Relaxed structures: Fm-3m HfN(100) on R3m BaTiO3(11-20)

9 cells of HfN(100) on 4 of BaTiO3(11-20), with [011] along [1-100]; the film is strained by +2.3% and −3.3% in the plane and +0.3% along its normal. The learned potential PET-MAD placed the film on the substrate, for up to three pairs of terminations. DFT then relaxed up to 6 Å on each side of the interface, with the rest of the substrate held and the rest of the film rigid, and the same atoms of each slab alone.

The interface (28 Ba, 54 Hf, 54 N, 84 O and 28 Ti atoms), relaxed in r2SCAN+rVV10:
248
Lattice="-7.9878 5.6645 0 -8.0184 -5.6645 0 0 0 46.08" pbc="T T F"
O -10.045 -1.433 6.636
O -6.043 -1.433 6.636
O -2.042 -1.433 6.636
O -6.028 4.232 6.636
Ba -12.024 -0.022 7.668
Ba -8.023 -0.022 7.668
Ba -4.021 -0.022 7.668
Ba -8.007 5.642 7.668
O -8.06 -2.998 7.812
O -12.046 2.667 7.812
O -8.044 2.667 7.812
O -4.043 2.667 7.812
Ti -10.016 -2.634 7.891
Ti -6.014 -2.634 7.891
Ti -10 3.031 7.891
Ti -5.999 3.031 7.891
O -14.049 1.244 9.152
O -10.047 1.244 9.152
O -6.046 1.244 9.152
O -2.044 1.244 9.152
O -10.05 -1.506 9.303
O -6.048 -1.506 9.303
O -10.034 4.158 9.303
O -6.033 4.158 9.303
O -12.081 -0.052 10.614
O -8.079 -0.052 10.614
O -4.078 -0.052 10.614
O -0.076 -0.052 10.614
Ti -13.948 0.079 10.61
Ti -9.947 0.079 10.61
Ti -5.945 0.079 10.61
Ti -1.944 0.079 10.61
Ba -8.014 -2.841 10.666
Ba -12 2.823 10.666
Ba -7.998 2.823 10.666
Ba -3.997 2.823 10.666
O -14.045 1.338 12.031
O -10.043 1.338 12.031
O -6.042 1.338 12.031
O -2.04 1.338 12.031
O -10.051 -1.495 12.066
O -6.049 -1.495 12.066
O -10.036 4.17 12.066
O -6.034 4.17 12.066
O -8.079 -2.893 13.462
Ti -9.973 -2.778 13.462
Ti -5.972 -2.778 13.462
Ba -12.007 -0.004 13.462
Ba -8.006 -0.004 13.462
Ba -4.004 -0.004 13.462
O -12.065 2.771 13.462
O -8.064 2.771 13.462
O -4.062 2.771 13.462
Ti -9.958 2.886 13.462
Ti -5.956 2.886 13.462
Ba -7.99 5.661 13.462
O -10.051 -1.495 14.858
O -6.049 -1.495 14.858
O -14.045 1.338 14.893
O -10.043 1.338 14.893
O -6.042 1.338 14.893
O -2.04 1.338 14.893
O -10.036 4.17 14.858
O -6.034 4.17 14.858
Ba -8.013 -2.836 16.289
O -12.073 -0.061 16.289
O -8.071 -0.061 16.289
O -4.07 -0.061 16.289
Ti -13.967 0.054 16.289
Ti -9.966 0.054 16.289
Ti -5.964 0.054 16.289
Ti -1.962 0.054 16.289
Ba -12 2.829 16.289
Ba -7.998 2.829 16.289
Ba -3.997 2.829 16.289
O -8.056 5.604 16.289
O -10.051 -1.495 17.72
O -6.049 -1.495 17.72
O -14.045 1.338 17.685
O -10.043 1.338 17.685
O -6.042 1.338 17.685
O -2.04 1.338 17.685
O -10.036 4.17 17.72
O -6.034 4.17 17.72
O -8.079 -2.893 19.116
Ti -9.973 -2.778 19.116
Ti -5.972 -2.778 19.116
Ba -12.007 -0.004 19.116
Ba -8.006 -0.004 19.116
Ba -4.004 -0.004 19.116
O -12.065 2.771 19.116
O -8.064 2.771 19.116
O -4.062 2.771 19.116
Ti -9.958 2.886 19.116
Ti -5.956 2.886 19.116
Ba -7.99 5.661 19.116
O -10.013 4.229 20.548
O -10.018 -1.438 20.558
O -6.02 -1.433 20.552
O -14.038 1.364 20.625
O -10.018 1.38 20.649
O -6.018 1.384 20.63
O -2.026 1.38 20.623
O -6.015 4.214 20.559
Ba -12.014 2.769 21.836
Ba -8.04 -2.885 21.871
Ti -9.99 -0.059 21.916
Ti -14.02 -0.013 21.91
Ti -6 -0.019 21.889
Ti -2.033 -0.013 21.888
Ba -7.992 2.778 21.899
Ba -4.009 2.795 21.911
O -7.999 -0.058 22.03
O -4.017 -0.059 22.016
O -12.029 -0.048 22.015
O -8.021 5.594 22.04
O -5.984 -1.523 23.338
O -10.087 -1.475 23.392
O -10.025 4.116 23.36
O -14.019 1.258 23.493
O -6.017 4.051 23.45
O -2.112 1.331 23.555
O -9.863 1.363 23.646
O -5.935 1.376 23.657
Ti -6.054 -2.831 24.567
O -8.023 -3.033 24.682
Ti -9.844 -2.845 24.707
Ba -11.945 -0.096 24.731
Ti -10.265 2.879 24.652
Ba -7.929 -0.075 24.776
Ba -3.992 -0.043 24.79
O -12.07 2.649 24.845
Ba -8.018 5.541 24.767
Ti -5.885 2.889 24.878
O -3.999 2.665 25.42
O -7.499 2.373 25.778
O -13.944 -1.094 25.995
O -10.029 4.134 26.014
O -6.247 -1.737 26.064
O -9.977 -1.305 26.137
Hf -11.147 -2.779 27.405
Hf -7.68 2.252 27.864
N -6.346 -4.328 28.035
Hf -6.735 -2.129 27.978
Hf -2.312 -1.513 28.009
Hf -13.891 -0.887 27.966
Hf -9.496 -0.349 28.002
N -9.894 1.917 28.027
N -11.708 -0.585 28.102
N -7.258 0.078 28.057
N -2.824 0.741 28.068
N -5.404 2.552 28.093
N -8.09 4.479 28.127
Hf -8.603 -4.605 28.158
N -8.979 -2.488 28.217
N -4.507 -1.815 28.173
Hf -4.998 0.394 28.236
Hf -12.106 1.676 28.197
N -9.466 -0.255 30.233
N -7.653 2.259 30.206
N -8.566 -4.663 30.269
N -11.238 -2.774 30.312
N -6.775 -2.135 30.263
N -2.325 -1.504 30.274
N -13.892 -0.87 30.261
N -5.009 0.387 30.298
N -12.095 1.625 30.272
Hf -6.354 -4.346 30.38
Hf -9.028 -2.444 30.392
Hf -4.542 -1.821 30.409
Hf -11.669 -0.624 30.361
Hf -7.264 0.07 30.364
Hf -2.778 0.737 30.375
Hf -9.849 1.941 30.367
Hf -5.43 2.607 30.353
Hf -8.082 4.444 30.371
Hf -12.107 1.639 32.539
Hf -8.566 -4.655 32.551
Hf -11.229 -2.764 32.611
Hf -6.781 -2.14 32.571
Hf -2.322 -1.517 32.563
Hf -13.892 -0.888 32.562
N -11.663 -0.568 32.647
Hf -9.44 -0.254 32.559
Hf -4.999 0.372 32.553
N -9.884 1.95 32.649
Hf -7.66 2.272 32.556
N -5.428 2.577 32.645
N -6.341 -4.344 32.66
N -9.013 -2.451 32.662
N -4.555 -1.825 32.668
N -7.214 0.063 32.651
N -2.771 0.694 32.657
N -8.096 4.469 32.656
N -8.564 -4.658 34.865
Hf -6.34 -4.343 34.865
N -11.227 -2.77 34.865
Hf -9.003 -2.455 34.865
N -6.779 -2.14 34.865
Hf -4.555 -1.826 34.865
N -2.331 -1.511 34.865
N -13.89 -0.882 34.865
Hf -11.666 -0.567 34.865
N -9.442 -0.252 34.865
Hf -7.218 0.062 34.865
N -4.994 0.377 34.865
Hf -2.77 0.692 34.865
N -12.104 1.636 34.865
Hf -9.88 1.951 34.865
N -7.656 2.265 34.865
Hf -5.433 2.58 34.865
Hf -8.095 4.468 34.865
Hf -8.564 -4.658 37.118
N -6.339 -4.344 37.139
Hf -11.227 -2.77 37.118
N -9.002 -2.456 37.139
Hf -6.779 -2.14 37.118
N -4.554 -1.826 37.139
Hf -2.331 -1.511 37.118
Hf -13.89 -0.882 37.118
N -11.664 -0.568 37.139
Hf -9.442 -0.252 37.118
N -7.217 0.062 37.139
Hf -4.994 0.377 37.118
N -2.769 0.691 37.139
Hf -12.104 1.636 37.118
N -9.879 1.95 37.139
Hf -7.656 2.265 37.118
N -5.431 2.579 37.139
N -8.094 4.468 37.139
Hf -6.338 -4.342 39.282
Hf -9.001 -2.454 39.282
Hf -4.553 -1.825 39.282
Hf -11.663 -0.566 39.282
Hf -7.215 0.063 39.282
Hf -2.768 0.693 39.282
Hf -9.878 1.952 39.282
Hf -5.43 2.581 39.282
Hf -8.093 4.469 39.282
N -8.561 -4.659 39.482
N -11.224 -2.77 39.482
N -6.776 -2.141 39.482
N -2.328 -1.512 39.482
N -13.887 -0.882 39.482
N -9.439 -0.253 39.482
N -4.991 0.377 39.482
N -12.101 1.635 39.482
N -7.654 2.265 39.482

The strained slab of Fm-3m HfN(100) alone (54 Hf and 54 N atoms), relaxed in r2SCAN+rVV10:
108
Lattice="-7.9878 5.6645 0 -8.0184 -5.6645 0 0 0 25.6" pbc="T T F"
N -6.321 -4.362 7.09
N -8.984 -2.474 7.09
N -4.536 -1.844 7.09
N -11.646 -0.586 7.09
N -7.198 0.044 7.09
N -2.751 0.673 7.09
N -9.861 1.932 7.09
N -5.413 2.561 7.09
N -8.076 4.449 7.09
Hf -8.545 -4.677 7.254
Hf -11.208 -2.789 7.254
Hf -6.76 -2.159 7.254
Hf -2.312 -1.53 7.254
Hf -13.87 -0.9 7.254
Hf -9.422 -0.271 7.254
Hf -4.974 0.358 7.254
Hf -12.085 1.617 7.254
Hf -7.637 2.247 7.254
N -8.545 -4.677 9.347
N -11.208 -2.788 9.347
N -6.76 -2.159 9.347
N -2.312 -1.53 9.347
N -13.87 -0.9 9.347
N -9.422 -0.271 9.347
N -4.974 0.358 9.347
N -12.085 1.617 9.347
N -7.637 2.247 9.347
Hf -6.321 -4.362 9.465
Hf -8.984 -2.474 9.465
Hf -4.536 -1.844 9.465
Hf -11.646 -0.586 9.465
Hf -7.198 0.044 9.465
Hf -2.751 0.673 9.465
Hf -9.861 1.932 9.465
Hf -5.413 2.561 9.465
Hf -8.076 4.449 9.465
Hf -8.545 -4.677 11.619
Hf -11.208 -2.789 11.619
Hf -6.76 -2.159 11.62
Hf -2.312 -1.53 11.62
Hf -13.87 -0.9 11.619
Hf -9.422 -0.271 11.62
Hf -4.974 0.358 11.62
Hf -12.085 1.617 11.62
Hf -7.637 2.247 11.62
N -6.321 -4.362 11.733
N -8.984 -2.474 11.733
N -4.536 -1.844 11.733
N -11.646 -0.586 11.733
N -7.198 0.044 11.733
N -2.751 0.673 11.733
N -9.861 1.932 11.733
N -5.413 2.561 11.733
N -8.076 4.45 11.733
N -8.545 -4.677 13.925
Hf -6.321 -4.362 13.925
N -11.208 -2.788 13.925
Hf -8.983 -2.474 13.925
N -6.76 -2.159 13.925
Hf -4.536 -1.844 13.925
N -2.312 -1.53 13.925
N -13.87 -0.9 13.925
Hf -11.646 -0.586 13.925
N -9.422 -0.271 13.925
Hf -7.198 0.044 13.925
N -4.974 0.358 13.925
Hf -2.75 0.673 13.925
N -12.085 1.617 13.925
Hf -9.861 1.932 13.925
N -7.637 2.247 13.925
Hf -5.413 2.561 13.925
Hf -8.076 4.449 13.925
Hf -8.545 -4.677 16.177
N -6.32 -4.362 16.198
Hf -11.207 -2.788 16.177
N -8.982 -2.474 16.198
Hf -6.76 -2.159 16.177
N -4.534 -1.845 16.198
Hf -2.312 -1.53 16.177
Hf -13.87 -0.9 16.177
N -11.645 -0.586 16.198
Hf -9.422 -0.271 16.177
N -7.197 0.043 16.198
Hf -4.974 0.358 16.177
N -2.749 0.673 16.198
Hf -12.085 1.617 16.177
N -9.86 1.931 16.198
Hf -7.637 2.247 16.177
N -5.412 2.561 16.198
N -8.074 4.449 16.198
Hf -6.319 -4.361 18.341
Hf -8.981 -2.473 18.341
Hf -4.533 -1.843 18.341
Hf -11.644 -0.585 18.341
Hf -7.196 0.045 18.341
Hf -2.748 0.674 18.341
Hf -9.858 1.933 18.341
Hf -5.411 2.562 18.341
Hf -8.073 4.45 18.341
N -8.542 -4.677 18.541
N -11.204 -2.789 18.541
N -6.757 -2.159 18.541
N -2.309 -1.53 18.541
N -13.867 -0.901 18.541
N -9.419 -0.271 18.541
N -4.971 0.358 18.541
N -12.082 1.617 18.541
N -7.634 2.246 18.541
